Relaxed structures from a DFT study of B on N's site in free-standing monolayer h-BN

They can include metastable forms and reference structures, such as a clean host or a free molecule. Learned potentials proposed many of the starting structures, and made any amorphous part.

A slab (B145N143), relaxed in r2SCAN+rVV10:
288
Lattice="29.9931 0 0 -14.9966 25.9748 0 0 0 16" pbc="T T F"
B 12.497 0 7.347
B 14.997 0 7.335
B 17.496 0 7.348
N 12.498 1.443 7.341
N 14.997 1.443 7.329
N 17.495 1.443 7.342
B 13.747 2.164 7.33
B 16.246 2.164 7.331
N 11.249 3.608 7.346
N 13.747 3.607 7.324
N 16.246 3.607 7.325
N 18.744 3.608 7.348
B 12.498 4.329 7.33
B 14.997 4.329 7.321
B 17.495 4.329 7.331
N 12.498 5.772 7.323
N 14.997 5.772 7.317
N 17.495 5.772 7.324
B 11.249 6.494 7.331
B 13.747 6.494 7.317
B 16.246 6.494 7.318
B 18.744 6.494 7.332
N 11.248 7.937 7.324
N 13.747 7.937 7.314
N 16.246 7.937 7.315
N 18.745 7.937 7.325
B 9.999 8.659 7.331
B 12.498 8.659 7.316
B 14.997 8.658 7.313
B 17.495 8.659 7.317
B 19.994 8.659 7.332
N 7.499 10.103 7.346
N 9.998 10.102 7.323
N 12.497 10.101 7.314
N 14.997 10.101 7.313
N 17.496 10.101 7.315
N 19.995 10.102 7.324
N 22.494 10.103 7.347
B 8.749 10.824 7.329
B 11.248 10.823 7.317
B 13.747 10.823 7.313
B 16.246 10.823 7.314
B 18.745 10.823 7.318
B 21.244 10.824 7.33
N -6.249 12.267 7.341
N 6.249 12.267 7.341
N 8.748 12.266 7.324
N 11.247 12.266 7.316
N 13.747 12.266 7.315
N 16.246 12.266 7.315
N 18.746 12.266 7.317
N 21.245 12.266 7.325
B -7.498 12.988 7.33
B -4.999 12.988 7.347
B 4.999 12.988 7.347
B 7.498 12.988 7.33
B 9.998 12.987 7.32
B 12.497 12.987 7.317
B 14.997 12.987 7.317
B 17.496 12.987 7.318
B 19.995 12.987 7.321
N -7.498 14.431 7.329
N -4.998 14.431 7.339
N -2.499 14.43 7.35
N 2.499 14.43 7.35
N 4.998 14.431 7.339
N 7.498 14.431 7.329
N 9.997 14.43 7.324
N 12.497 14.43 7.324
N 14.997 14.429 7.325
N 17.496 14.43 7.324
N 19.996 14.43 7.325
B -8.748 15.152 7.33
B -6.248 15.152 7.335
B -3.749 15.152 7.342
B -1.25 15.152 7.349
B 1.25 15.152 7.349
B 3.749 15.152 7.342
B 6.248 15.152 7.335
B 8.748 15.152 7.33
B 11.247 15.151 7.33
B 13.747 15.151 7.332
B 16.246 15.151 7.332
B 18.746 15.151 7.33
N -8.747 16.594 7.341
N -6.248 16.595 7.339
N -3.749 16.595 7.34
N -1.25 16.595 7.342
N 1.25 16.595 7.342
N 3.749 16.595 7.34
N 6.248 16.595 7.339
N 8.747 16.594 7.342
N 11.247 16.594 7.347
N 18.747 16.594 7.347
B -7.498 17.317 7.348
B -4.999 17.317 7.342
B -2.499 17.317 7.341
B 0 17.317 7.341
B 2.499 17.317 7.341
B 4.999 17.317 7.343
B 7.498 17.317 7.348
N -2.499 18.76 7.342
N 0 18.76 7.34
N 2.499 18.76 7.342
B -3.749 19.481 7.349
B -1.25 19.481 7.341
B 1.25 19.481 7.341
B 3.749 19.481 7.349
N -1.25 20.924 7.342
N 1.25 20.924 7.342
B -2.5 21.646 7.349
B 0 21.645 7.341
B 2.5 21.646 7.35
N 0 23.088 7.34
B -1.25 23.81 7.342
B 1.25 23.81 7.343
N -1.25 25.253 7.339
N 1.25 25.253 7.34
B 9.998 0 7.393
B 19.995 0 7.395
N 10.001 1.443 7.385
N 19.993 1.443 7.387
B 8.753 2.165 7.423
B 11.249 2.164 7.355
B 18.744 2.165 7.357
B 21.24 2.165 7.425
N 8.752 3.608 7.405
N 21.241 3.608 7.408
B 7.504 4.331 7.447
B 10 4.33 7.365
B 19.993 4.33 7.367
B 22.489 4.331 7.449
N 7.502 5.774 7.416
N 10 5.773 7.351
N 19.993 5.773 7.353
N 22.491 5.774 7.418
B 6.253 6.497 7.447
B 8.751 6.495 7.37
B 21.243 6.495 7.372
B 23.74 6.497 7.449
N 6.251 7.94 7.405
N 8.75 7.938 7.351
N 21.244 7.938 7.353
N 23.742 7.94 7.407
B -5.002 8.662 7.424
B 5.002 8.662 7.423
B 7.5 8.66 7.365
B 22.493 8.66 7.366
N -5 10.104 7.386
N -2.499 10.101 7.433
N 2.499 10.101 7.433
N 5 10.104 7.385
B -6.249 10.825 7.356
B -3.749 10.823 7.393
B -1.249 10.822 7.426
B 1.249 10.822 7.425
B 3.749 10.823 7.393
B 6.249 10.825 7.355
N -3.749 12.266 7.365
N -1.249 12.265 7.386
N 1.249 12.265 7.386
N 3.749 12.266 7.365
B -2.499 12.987 7.366
B 0 12.987 7.375
B 2.499 12.987 7.366
N 0 14.43 7.355
N 13.746 16.593 7.353
N 16.247 16.593 7.353
B -9.997 17.315 7.356
B 9.997 17.315 7.357
B 12.496 17.314 7.367
B 14.997 17.314 7.372
B 17.497 17.314 7.366
N -9.996 18.757 7.386
N -7.498 18.76 7.366
N -4.999 18.76 7.35
N 4.999 18.76 7.351
N 7.498 18.76 7.366
N 9.996 18.757 7.387
N 12.496 18.756 7.407
N 14.997 18.755 7.418
N 17.497 18.756 7.407
B -11.245 19.476 7.424
B -8.748 19.481 7.394
B -6.249 19.482 7.367
B 6.249 19.482 7.367
B 8.748 19.481 7.395
B 11.245 19.476 7.425
B 13.746 19.475 7.449
B 16.247 19.475 7.449
N -8.748 20.924 7.434
N -6.249 20.925 7.386
N -3.749 20.924 7.355
N 3.75 20.924 7.356
N 6.249 20.925 7.387
N 8.748 20.924 7.435
B -7.499 21.646 7.426
B -4.999 21.646 7.376
B 4.999 21.646 7.377
B 7.499 21.646 7.427
N -5 23.089 7.386
N -2.5 23.089 7.35
N 2.5 23.089 7.351
N 5 23.089 7.387
B -6.249 23.81 7.426
B -3.75 23.81 7.366
B 3.75 23.81 7.368
B 6.249 23.81 7.427
N -6.249 25.253 7.433
N -3.749 25.253 7.365
N 3.749 25.253 7.367
N 6.249 25.253 7.435
B 7.499 0 7.495
B 22.494 0 7.498
N 7.506 1.443 7.487
N 22.487 1.443 7.489
N 6.258 3.611 7.532
N 23.735 3.611 7.534
N 5.006 5.779 7.532
N 24.987 5.779 7.534
N -3.753 7.944 7.488
N 3.753 7.944 7.487
B -2.5 8.659 7.496
B 0 8.659 7.535
B 2.5 8.659 7.495
N 0 10.1 7.458
N -11.243 20.917 7.488
N 11.243 20.917 7.489
N 13.745 20.915 7.535
N 16.248 20.915 7.534
B -9.997 21.645 7.496
B 9.997 21.645 7.497
N -7.499 23.089 7.458
N 7.499 23.089 7.46
B -8.748 23.81 7.535
B 8.748 23.81 7.537
B 6.263 2.167 7.565
B 23.73 2.167 7.567
B 5.012 4.337 7.605
B 24.981 4.337 7.607
B -3.758 6.505 7.566
B 3.758 6.505 7.565
N -1.25 7.937 7.571
N 1.25 7.937 7.57
B -12.492 21.632 7.566
B 12.492 21.632 7.567
B 14.997 21.631 7.607
N -9.998 23.089 7.571
N 9.998 23.089 7.572
N -8.748 25.253 7.57
N 8.748 25.253 7.572
B 5.004 0.001 7.694
B 24.989 0.001 7.696
N 5.023 1.445 7.69
N 24.971 1.445 7.692
N -2.513 5.792 7.691
N 2.513 5.792 7.69
B -1.253 6.498 7.695
B 1.253 6.498 7.694
N -12.487 23.067 7.691
N 12.487 23.067 7.692
B -11.246 23.806 7.695
B 11.246 23.806 7.696
B 3.791 2.174 7.845
B 26.202 2.174 7.847
N 3.771 3.62 7.77
N 26.222 3.62 7.771
B 2.528 4.361 7.845
B 27.465 4.361 7.846
N 0 5.773 7.812
N 14.997 23.063 7.771
B 13.734 23.769 7.847
B 16.26 23.769 7.846
N -11.247 25.253 7.812
N 11.247 25.253 7.813
B 0 4.341 8.04
B -12.487 25.969 8.04
B 12.487 25.969 8.041
N 2.569 1.46 8.106
N 27.425 1.46 8.107
N -1.299 3.659 8.107
N 1.299 3.659 8.106
N -13.727 25.185 8.106
N 13.727 25.185 8.107
B 1.383 2.242 8.367
B 28.61 2.242 8.368
B 14.997 25.821 8.368
B 0 1.443 8.687

A slab (B82N80, charge -1, net moment 1 μB), relaxed in rev-vdW-DF2:
162
Lattice="22.5838 0 0 -11.2919 19.5581 0 0 0 16" pbc="T T F"
N 11.292 3.621 7.246
N 10.037 5.794 7.238
N 12.547 5.794 7.239
B 11.292 6.518 7.228
N 8.782 7.968 7.242
N 11.292 7.968 7.222
N 13.802 7.968 7.243
B 10.036 8.693 7.231
B 12.547 8.693 7.232
N 10.037 10.142 7.245
N 12.547 10.142 7.245
B 0 13.038 7.244
N 0 14.488 7.231
B -1.255 15.212 7.241
B 1.255 15.212 7.241
N -1.255 16.66 7.247
N 1.255 16.66 7.247
B 0 17.385 7.246
B 10.036 -0.001 7.269
B 12.548 -0.001 7.27
N 10.038 1.447 7.268
N 12.546 1.447 7.268
B 8.781 2.171 7.305
B 11.292 2.171 7.257
B 13.803 2.171 7.306
N 8.783 3.621 7.291
N 13.801 3.621 7.293
B 7.525 4.344 7.339
B 10.036 4.344 7.254
B 12.548 4.344 7.255
B 15.059 4.344 7.341
N 7.528 5.795 7.308
N 15.056 5.795 7.31
B 6.27 6.518 7.343
B 8.78 6.518 7.258
B 13.804 6.518 7.26
B 16.314 6.518 7.345
N 6.273 7.969 7.298
N 16.311 7.969 7.3
B -5.016 8.692 7.316
B 5.016 8.692 7.314
B 7.526 8.692 7.261
B 15.058 8.692 7.263
N -5.017 10.142 7.28
N -2.508 10.141 7.308
N 0 10.141 7.323
N 2.508 10.141 7.307
N 5.017 10.142 7.278
N 7.527 10.142 7.255
N 15.057 10.142 7.256
B -6.272 10.867 7.268
B -3.762 10.865 7.281
B -1.254 10.864 7.294
B 1.254 10.864 7.293
B 3.762 10.865 7.28
B 6.272 10.867 7.267
B 8.782 10.868 7.263
B 11.292 10.868 7.264
B 13.802 10.868 7.264
N -6.272 12.315 7.279
N -3.763 12.315 7.262
N -1.254 12.314 7.254
N 1.254 12.314 7.254
N 3.763 12.315 7.261
N 6.272 12.315 7.279
N 8.782 12.314 7.301
N 11.292 12.314 7.315
N 13.802 12.314 7.302
B -7.527 13.041 7.316
B -5.018 13.041 7.28
B -2.509 13.039 7.253
B 2.509 13.039 7.253
B 5.018 13.041 7.279
B 7.527 13.041 7.315
B 10.037 13.043 7.348
B 12.547 13.043 7.348
N -5.018 14.489 7.305
N -2.509 14.488 7.251
N 2.509 14.488 7.251
N 5.018 14.489 7.305
B -3.765 15.214 7.29
B 3.765 15.214 7.29
N -3.764 16.661 7.317
N 3.764 16.661 7.317
B -2.511 17.385 7.285
B 2.511 17.385 7.286
N -2.51 18.833 7.297
N 0 18.833 7.252
N 2.51 18.833 7.298
B 7.524 -0.001 7.365
B 15.06 -0.001 7.366
N 7.531 1.447 7.366
N 15.052 1.447 7.368
N 6.277 3.622 7.43
N 16.306 3.622 7.432
N 5.021 5.798 7.433
N 17.563 5.798 7.435
N -3.764 7.972 7.376
N -1.254 7.969 7.445
N 1.254 7.969 7.444
N 3.764 7.972 7.374
B -2.506 8.69 7.375
B 0 8.69 7.406
B 2.506 8.69 7.374
N -7.525 14.485 7.375
N 7.525 14.485 7.375
N 10.036 14.484 7.437
N 12.548 14.484 7.437
B -6.274 15.216 7.372
B 6.274 15.216 7.372
N -6.272 16.661 7.44
N 6.272 16.661 7.441
B -5.021 17.386 7.399
B 5.021 17.386 7.4
N -5.019 18.833 7.437
N 5.019 18.833 7.438
B 6.274 2.171 7.453
B 16.31 2.171 7.455
B 5.017 4.345 7.51
B 17.567 4.345 7.511
B -3.763 6.521 7.46
B 3.763 6.521 7.459
B -8.78 15.212 7.46
B 8.78 15.212 7.46
B 11.292 15.214 7.514
B 5.014 -0.001 7.567
B 17.57 -0.001 7.568
N 5.034 1.448 7.572
N 17.55 1.448 7.573
N -2.516 5.809 7.578
N 2.516 5.809 7.576
B -1.252 6.516 7.573
B 1.252 6.516 7.572
N -8.774 16.648 7.576
N 8.774 16.648 7.576
B -7.53 17.389 7.569
B 7.53 17.389 7.57
B 3.778 2.172 7.736
B 18.805 2.172 7.737
N 3.779 3.631 7.672
N 18.805 3.631 7.674
B -2.515 4.359 7.739
B 2.515 4.359 7.738
N 0 5.797 7.685
N 11.292 16.643 7.675
B -10.029 17.373 7.738
B 10.029 17.373 7.738
N -7.526 18.833 7.68
N 7.526 18.833 7.682
B 2.506 0.002 7.913
B 20.078 0.002 7.914
B 0 4.342 7.915
N 2.562 1.46 7.984
N 20.022 1.46 7.985
N -1.29 3.662 7.986
N 1.291 3.662 7.985
N -10.02 18.783 7.984
N 10.02 18.783 7.985
B 1.338 2.221 8.315
B 21.246 2.221 8.316
B 11.292 19.462 8.315
B 0 1.449 8.778

A slab (B145N143, charge -1, net moment 1 μB), relaxed in r2SCAN+rVV10:
288
Lattice="29.9931 0 0 -14.9966 25.9748 0 0 0 16" pbc="T T F"
B 12.496 -0.001 7.244
B 14.997 -0.001 7.23
B 17.497 -0.001 7.245
N 12.497 1.442 7.242
N 14.997 1.442 7.228
N 17.496 1.442 7.242
B 13.746 2.163 7.231
B 16.247 2.163 7.231
N 13.747 3.607 7.227
N 16.246 3.607 7.227
B 12.496 4.328 7.236
B 14.997 4.328 7.223
B 17.498 4.328 7.236
N 12.497 5.772 7.23
N 14.997 5.772 7.219
N 17.496 5.772 7.23
B 11.245 6.492 7.242
B 13.746 6.493 7.221
B 16.247 6.493 7.22
B 18.748 6.492 7.241
N 11.247 7.936 7.232
N 13.747 7.936 7.216
N 16.246 7.936 7.216
N 18.746 7.936 7.231
B 9.995 8.657 7.242
B 12.496 8.658 7.22
B 14.997 8.658 7.213
B 17.497 8.658 7.22
B 19.998 8.657 7.241
N 9.997 10.101 7.23
N 12.497 10.101 7.216
N 14.997 10.101 7.212
N 17.496 10.101 7.216
N 19.996 10.101 7.229
B 8.746 10.822 7.236
B 11.246 10.823 7.22
B 13.746 10.823 7.213
B 16.247 10.823 7.213
B 18.747 10.823 7.22
B 21.247 10.822 7.236
N -6.248 12.267 7.241
N 6.248 12.267 7.242
N 8.747 12.266 7.227
N 11.247 12.266 7.219
N 13.747 12.266 7.216
N 16.246 12.266 7.216
N 18.746 12.266 7.218
N 21.246 12.266 7.226
B -7.497 12.987 7.23
B -4.997 12.987 7.244
B 4.997 12.987 7.244
B 7.497 12.987 7.231
B 9.997 12.988 7.223
B 12.497 12.988 7.22
B 14.997 12.989 7.22
B 17.496 12.988 7.22
B 19.996 12.988 7.223
N -7.498 14.431 7.227
N -4.998 14.431 7.232
N -2.499 14.431 7.239
N 0 14.431 7.243
N 2.499 14.431 7.239
N 4.998 14.431 7.232
N 7.498 14.431 7.227
N 9.997 14.431 7.227
N 12.497 14.431 7.23
N 14.997 14.431 7.232
N 17.496 14.431 7.23
N 19.996 14.431 7.227
B -8.747 15.153 7.231
B -6.248 15.152 7.229
B -3.749 15.152 7.232
B -1.249 15.152 7.236
B 1.249 15.152 7.236
B 3.749 15.152 7.233
B 6.248 15.152 7.23
B 8.747 15.153 7.231
B 11.247 15.154 7.236
B 13.747 15.154 7.242
B 16.246 15.155 7.242
B 18.746 15.154 7.236
N -8.747 16.595 7.242
N -6.248 16.595 7.232
N -3.749 16.595 7.227
N -1.25 16.595 7.227
N 1.25 16.595 7.227
N 3.749 16.595 7.228
N 6.248 16.595 7.232
N 8.747 16.595 7.242
B -7.498 17.318 7.244
B -4.999 17.317 7.232
B -2.499 17.317 7.226
B 0 17.317 7.225
B 2.499 17.317 7.227
B 4.999 17.317 7.233
B 7.498 17.318 7.245
N -4.998 18.76 7.239
N -2.499 18.76 7.227
N 0 18.76 7.223
N 2.499 18.76 7.227
N 4.998 18.76 7.24
B -3.749 19.482 7.236
B -1.25 19.481 7.225
B 1.25 19.481 7.225
B 3.749 19.482 7.236
N -3.749 20.924 7.243
N -1.25 20.924 7.227
N 1.25 20.924 7.227
N 3.749 20.924 7.243
B -2.5 21.646 7.236
B 0 21.646 7.227
B 2.5 21.646 7.236
N -2.499 23.088 7.239
N 0 23.088 7.228
N 2.499 23.088 7.24
B -1.25 23.81 7.233
B 1.25 23.81 7.233
N -1.25 25.253 7.233
N 1.25 25.253 7.233
B 9.995 -0.001 7.292
B 19.998 -0.001 7.293
N 9.999 1.442 7.291
N 19.994 1.442 7.291
B 8.746 2.163 7.331
B 11.246 2.163 7.261
B 18.748 2.163 7.262
B 21.248 2.163 7.332
N 8.749 3.607 7.321
N 11.248 3.607 7.256
N 18.746 3.607 7.256
N 21.244 3.607 7.321
B 9.995 4.327 7.279
B 19.998 4.327 7.279
N 7.499 5.772 7.337
N 9.998 5.772 7.267
N 19.996 5.772 7.267
N 22.494 5.772 7.337
B 8.744 6.492 7.289
B 21.249 6.492 7.288
N 6.248 7.938 7.321
N 8.748 7.937 7.267
N 21.246 7.937 7.267
N 23.745 7.938 7.321
B -4.996 8.657 7.332
B 4.996 8.657 7.332
B 7.495 8.657 7.28
B 22.498 8.657 7.279
N -4.998 10.103 7.291
N -2.498 10.102 7.328
N 0 10.103 7.347
N 2.498 10.102 7.328
N 4.998 10.103 7.291
N 7.498 10.102 7.256
N 22.495 10.102 7.255
B -6.246 10.822 7.261
B -3.747 10.821 7.292
B -1.249 10.821 7.318
B 1.249 10.821 7.318
B 3.747 10.821 7.293
B 6.246 10.822 7.262
N -3.748 12.267 7.261
N -1.249 12.267 7.278
N 1.249 12.267 7.278
N 3.748 12.267 7.262
B -2.498 12.986 7.259
B 0 12.986 7.266
B 2.498 12.986 7.259
N 11.247 16.595 7.256
N 13.747 16.595 7.268
N 16.247 16.595 7.268
N 18.747 16.595 7.256
B -9.997 17.319 7.262
B 9.997 17.319 7.262
B 12.497 17.32 7.28
B 14.997 17.321 7.289
B 17.496 17.32 7.28
N -9.996 18.759 7.291
N -7.497 18.76 7.261
N 7.497 18.76 7.262
N 9.996 18.759 7.292
N 12.496 18.759 7.322
N 14.997 18.759 7.338
N 17.497 18.759 7.322
B -11.247 19.484 7.332
B -8.748 19.484 7.292
B -6.249 19.483 7.259
B 6.249 19.483 7.259
B 8.748 19.484 7.293
B 11.247 19.484 7.333
N -8.747 20.925 7.328
N -6.248 20.924 7.277
N 6.248 20.924 7.278
N 8.747 20.925 7.329
B -7.5 21.648 7.317
B -5 21.646 7.265
B 5 21.646 7.266
B 7.5 21.648 7.318
N -7.497 23.088 7.346
N -4.998 23.088 7.277
N 4.998 23.088 7.278
N 7.497 23.088 7.347
B -6.251 23.81 7.316
B -3.751 23.81 7.259
B 3.751 23.81 7.259
B 6.251 23.81 7.317
N -6.248 25.252 7.327
N -3.749 25.252 7.261
N 3.749 25.252 7.262
N 6.248 25.252 7.328
B 7.493 -0.001 7.387
B 22.5 -0.001 7.388
N 7.502 1.442 7.387
N 22.491 1.442 7.388
N 6.253 3.608 7.443
N 23.74 3.608 7.443
B 7.494 4.327 7.364
B 22.499 4.327 7.365
N 5.002 5.776 7.443
N 24.992 5.776 7.444
B 6.244 6.492 7.365
B 23.749 6.491 7.365
N -3.75 7.941 7.389
N 3.75 7.941 7.389
B -2.496 8.655 7.389
B 0 8.655 7.419
B 2.496 8.655 7.389
B 13.747 19.486 7.366
B 16.246 19.486 7.366
N -11.244 20.921 7.389
N 11.244 20.921 7.389
N 13.745 20.92 7.445
N 16.248 20.92 7.445
B -9.999 21.65 7.388
B 9.999 21.65 7.389
B -8.751 23.812 7.418
B 8.751 23.812 7.419
B 6.248 2.162 7.463
B 23.745 2.162 7.464
B 4.996 4.327 7.514
B 24.997 4.327 7.514
B -3.747 6.495 7.465
B 3.747 6.495 7.465
N -1.249 7.938 7.453
N 1.249 7.938 7.453
B -12.495 21.647 7.465
B 12.495 21.647 7.466
B 14.997 21.649 7.516
N -9.996 23.089 7.451
N 9.996 23.089 7.452
N -8.747 25.252 7.451
N 8.747 25.252 7.452
B 4.993 0 7.567
B 25 0 7.568
N 5.013 1.442 7.569
N 24.98 1.442 7.57
N -2.506 5.785 7.572
N 2.506 5.785 7.572
B -1.247 6.489 7.57
B 1.247 6.489 7.57
N -12.489 23.076 7.571
N 12.489 23.076 7.572
B -11.25 23.815 7.568
B 11.25 23.815 7.569
B 3.761 2.163 7.724
B 26.233 2.163 7.725
N 3.763 3.616 7.664
N 26.23 3.616 7.664
B -2.504 4.34 7.727
B 2.504 4.34 7.727
N 0 5.774 7.675
N 14.997 23.072 7.666
B -13.739 23.801 7.727
B 13.739 23.801 7.727
N -11.246 25.252 7.673
N 11.246 25.252 7.674
B 2.494 0.003 7.898
B 27.499 0.003 7.898
B 0 4.324 7.901
N 2.549 1.453 7.964
N 27.444 1.453 7.964
N -1.284 3.646 7.968
N 1.284 3.646 7.969
N -13.731 25.204 7.967
N 13.731 25.204 7.967
B 1.33 2.211 8.302
B 28.663 2.211 8.302
B 14.997 25.882 8.303
B 0 1.443 8.788

A slab (B82N80, charge -2), relaxed in rev-vdW-DF2:
162
Lattice="22.5838 0 0 -11.2919 19.5581 0 0 0 16" pbc="T T F"
B 10.035 -0.002 7.227
B 12.549 -0.002 7.226
N 10.037 1.447 7.236
N 12.547 1.447 7.235
B 11.292 2.171 7.232
N 11.292 3.62 7.235
B 10.035 4.343 7.247
B 12.549 4.343 7.245
N 10.037 5.794 7.239
N 12.547 5.794 7.238
B 11.292 6.518 7.232
N 8.781 7.968 7.239
N 11.292 7.968 7.227
N 13.802 7.968 7.237
B 7.524 8.692 7.246
B 10.036 8.693 7.231
B 12.548 8.693 7.23
B 15.06 8.692 7.243
N -5.017 10.142 7.233
N -2.508 10.142 7.244
N 2.508 10.142 7.245
N 5.017 10.142 7.235
N 7.527 10.142 7.233
N 10.037 10.142 7.237
N 12.547 10.142 7.236
N 15.057 10.142 7.231
B -6.271 10.867 7.229
B -3.761 10.865 7.224
B -1.253 10.864 7.228
B 1.253 10.864 7.228
B 3.761 10.865 7.225
B 6.271 10.867 7.23
B 8.781 10.869 7.244
B 13.802 10.869 7.243
N -6.272 12.315 7.232
N -3.763 12.315 7.203
N -1.254 12.315 7.189
N 1.254 12.315 7.189
N 3.763 12.315 7.203
N 6.272 12.315 7.233
B -5.018 13.042 7.224
B -2.509 13.039 7.191
B 0 13.038 7.181
B 2.509 13.039 7.191
B 5.018 13.041 7.224
N -5.017 14.489 7.243
N -2.509 14.488 7.189
N 0 14.487 7.17
N 2.509 14.488 7.189
N 5.017 14.489 7.242
B -3.765 15.214 7.227
B -1.255 15.212 7.181
B 1.255 15.212 7.181
B 3.765 15.214 7.226
N -1.255 16.66 7.19
N 1.254 16.66 7.189
B -2.512 17.385 7.229
B 0 17.384 7.192
B 2.512 17.385 7.227
N -2.51 18.832 7.246
N 0 18.832 7.205
N 2.51 18.832 7.244
N 7.53 1.446 7.324
N 15.054 1.446 7.321
B 8.778 2.17 7.276
B 13.805 2.17 7.274
N 8.782 3.62 7.274
N 13.802 3.62 7.271
B 7.521 4.342 7.318
B 15.063 4.342 7.315
N 7.527 5.794 7.295
N 15.057 5.794 7.292
B 6.266 6.515 7.318
B 8.778 6.517 7.256
B 13.805 6.517 7.253
B 16.318 6.515 7.315
N -3.763 7.971 7.321
N 3.763 7.971 7.323
N 6.272 7.968 7.273
N 16.312 7.968 7.27
B -5.014 8.69 7.273
B -2.504 8.688 7.309
B 0 8.688 7.331
B 2.504 8.688 7.311
B 5.014 8.69 7.275
N 0 10.142 7.253
B 11.292 10.871 7.253
N 8.781 12.316 7.27
N 11.292 12.316 7.291
N 13.802 12.316 7.269
B -7.527 13.044 7.272
B 7.527 13.044 7.271
B 10.037 13.048 7.313
B 12.547 13.048 7.314
N -7.525 14.487 7.319
N 7.525 14.487 7.318
B -6.275 15.218 7.308
B 6.275 15.218 7.307
N -3.763 16.66 7.253
N 3.763 16.66 7.251
B -5.022 17.387 7.33
B 5.022 17.387 7.328
B -3.77 19.556 7.311
B 3.77 19.556 7.309
B 6.267 2.168 7.41
B 16.317 2.168 7.406
N 6.275 3.621 7.396
N 16.309 3.621 7.391
N 5.019 5.797 7.395
N 17.565 5.797 7.392
B -3.756 6.516 7.407
B 3.756 6.516 7.409
N -1.253 7.969 7.371
N 1.253 7.969 7.372
N 10.036 14.487 7.39
N 12.548 14.487 7.39
B -8.782 15.22 7.405
B 8.782 15.22 7.404
N -6.271 16.661 7.369
N 6.271 16.661 7.368
N -5.018 18.832 7.372
N 5.018 18.832 7.369
B 5.01 -0.001 7.505
B 17.574 -0.001 7.502
N 5.029 1.446 7.516
N 17.555 1.446 7.513
B 5.008 4.34 7.475
B 17.576 4.34 7.471
N -2.512 5.805 7.514
N 2.512 5.805 7.516
B -1.249 6.513 7.504
B 1.249 6.513 7.505
B 11.292 15.224 7.47
N -8.776 16.653 7.512
N 8.776 16.653 7.511
B -7.531 17.393 7.503
B 7.531 17.393 7.501
N 3.775 3.628 7.63
N 18.809 3.628 7.627
N 0 5.798 7.612
N 11.292 16.648 7.626
N -7.525 18.832 7.611
N 7.525 18.832 7.609
B 3.762 2.165 7.681
B 18.822 2.165 7.679
B -2.501 4.348 7.679
B 2.501 4.348 7.681
B -10.032 17.391 7.678
B 10.032 17.391 7.678
B 2.499 0.006 7.838
B 20.084 0.006 7.836
B 0 4.335 7.839
N 2.551 1.455 7.918
N 20.033 1.455 7.916
N -1.281 3.654 7.917
N 1.281 3.654 7.918
N -10.022 18.795 7.916
N 10.022 18.795 7.916
B 1.309 2.204 8.298
B 21.274 2.204 8.297
B 11.292 19.495 8.296
B 0 1.448 8.83
